Relaxed structures: Cu(001) on TiO2-ended SrTiO3(001) (cubic perovskite structure)

The metal film is strained to fit the substrate, and the learned potential PET-MAD placed it. DFT then relaxed the substrate's upper half and the film's two nearest planes, with the rest of the film rigid.

The substrate's slab alone (36 O, 12 Sr and 12 Ti atoms), relaxed in r2SCAN+rVV10:
60
Lattice="7.7941 0 0 0 7.7941 0 0 0 28.2862" pbc="T T F"
O 1.948 1.948 5.5
O 5.845 1.948 5.5
O 1.948 5.846 5.5
O 5.845 5.846 5.5
Sr 0.001 0.001 5.688
Sr 3.899 0.001 5.688
Sr 0.001 3.898 5.688
Sr 3.899 3.898 5.688
O 1.95 0 7.447
O 5.847 0 7.447
O 0 1.949 7.447
Ti 1.95 1.949 7.401
O 3.897 1.949 7.447
Ti 5.847 1.949 7.401
O 1.95 3.897 7.447
O 5.847 3.897 7.447
O 0 5.846 7.447
Ti 1.95 5.846 7.401
O 3.897 5.846 7.447
Ti 5.847 5.846 7.401
Sr 0 0 9.417
Sr 3.897 0 9.417
O 1.948 1.948 9.417
O 5.846 1.948 9.417
Sr 0 3.897 9.417
Sr 3.897 3.897 9.417
O 1.948 5.846 9.417
O 5.846 5.846 9.417
Ti 1.921 1.927 11.332
Ti 5.823 1.923 11.332
Ti 1.925 5.819 11.332
Ti 5.818 5.824 11.332
O 1.808 0.012 11.357
O 6.017 0.013 11.354
O 3.91 1.806 11.356
O 0.013 2.116 11.353
O 2.118 3.91 11.351
O 5.707 3.909 11.354
O 0.013 5.706 11.355
O 3.91 6.017 11.353
O 1.96 1.967 13.314
O 5.864 1.963 13.315
O 1.962 5.855 13.314
O 5.862 5.859 13.314
Sr 3.879 3.876 13.429
Sr 7.773 3.881 13.426
Sr 3.876 7.777 13.427
Sr 7.775 7.775 13.423
O 1.998 0.039 15.241
O 5.875 0.043 15.243
Ti 1.897 1.905 15.152
Ti 5.796 1.898 15.153
O 0.044 1.976 15.249
O 3.94 1.995 15.242
O 1.978 3.937 15.248
O 5.893 3.939 15.247
Ti 1.9 5.801 15.152
Ti 5.798 5.796 15.152
O 0.043 5.892 15.246
O 3.941 5.874 15.243

The substrate's slab alone (36 O, 12 Sr and 12 Ti atoms), relaxed in r2SCAN+rVV10:
60
Lattice="7.7941 0 0 0 7.7941 0 0 0 28.2862" pbc="T T F"
O 1.948 1.948 5.5
O 5.845 1.948 5.5
O 1.948 5.846 5.5
O 5.845 5.846 5.5
Sr 0.001 0.001 5.688
Sr 3.899 0.001 5.688
Sr 0.001 3.898 5.688
Sr 3.899 3.898 5.688
O 1.95 0 7.447
O 5.847 0 7.447
O 0 1.949 7.447
Ti 1.95 1.949 7.401
O 3.897 1.949 7.447
Ti 5.847 1.949 7.401
O 1.95 3.897 7.447
O 5.847 3.897 7.447
O 0 5.846 7.447
Ti 1.95 5.846 7.401
O 3.897 5.846 7.447
Ti 5.847 5.846 7.401
Sr 0 0 9.417
Sr 3.897 0 9.417
O 1.948 1.948 9.417
O 5.846 1.948 9.417
Sr 0 3.897 9.417
Sr 3.897 3.897 9.417
O 1.948 5.846 9.417
O 5.846 5.846 9.417
Ti 1.964 1.936 11.333
Ti 5.861 1.936 11.333
Ti 1.964 5.833 11.333
Ti 5.861 5.833 11.333
O 1.939 0.006 11.354
O 5.836 0.006 11.354
O 3.89 1.956 11.354
O 7.787 1.956 11.354
O 1.939 3.903 11.354
O 5.836 3.903 11.354
O 3.89 5.854 11.354
O 7.787 5.854 11.354
O 1.936 1.96 13.315
O 5.833 1.96 13.315
O 1.936 5.858 13.315
O 5.833 5.858 13.315
Sr 0.018 3.88 13.422
Sr 3.915 3.88 13.422
Sr 0.018 7.777 13.422
Sr 3.915 7.777 13.422
O 1.911 0.041 15.244
O 5.808 0.041 15.244
Ti 1.997 1.9 15.152
Ti 5.894 1.9 15.152
O 3.856 1.986 15.244
O 7.753 1.986 15.244
O 1.911 3.938 15.244
O 5.808 3.938 15.244
Ti 1.997 5.797 15.152
Ti 5.894 5.797 15.152
O 3.856 5.883 15.244
O 7.753 5.883 15.244

The strained film alone (36 Cu atoms), relaxed in r2SCAN+rVV10:
36
Lattice="7.7941 0 0 0 7.7941 0 0 0 28.2862" pbc="T T F"
Cu 1.519 2.267 17.729
Cu 4.117 2.267 17.729
Cu 6.715 2.267 17.729
Cu 1.519 4.865 17.729
Cu 4.117 4.865 17.729
Cu 6.715 4.865 17.729
Cu 1.519 7.463 17.729
Cu 4.117 7.463 17.729
Cu 6.715 7.463 17.729
Cu 0.22 0.968 19.381
Cu 2.818 0.968 19.381
Cu 5.416 0.968 19.381
Cu 0.22 3.566 19.381
Cu 2.818 3.566 19.381
Cu 5.416 3.566 19.381
Cu 0.22 6.164 19.381
Cu 2.818 6.164 19.381
Cu 5.416 6.164 19.381
Cu 1.52 2.268 21.098
Cu 4.118 2.268 21.098
Cu 6.716 2.268 21.098
Cu 1.52 4.866 21.098
Cu 4.118 4.866 21.098
Cu 6.716 4.866 21.098
Cu 1.52 7.464 21.098
Cu 4.118 7.464 21.098
Cu 6.716 7.464 21.098
Cu 0.221 0.969 22.878
Cu 2.819 0.969 22.878
Cu 5.417 0.969 22.878
Cu 0.221 3.567 22.878
Cu 2.819 3.567 22.878
Cu 5.417 3.567 22.878
Cu 0.221 6.165 22.878
Cu 2.819 6.165 22.878
Cu 5.417 6.165 22.878
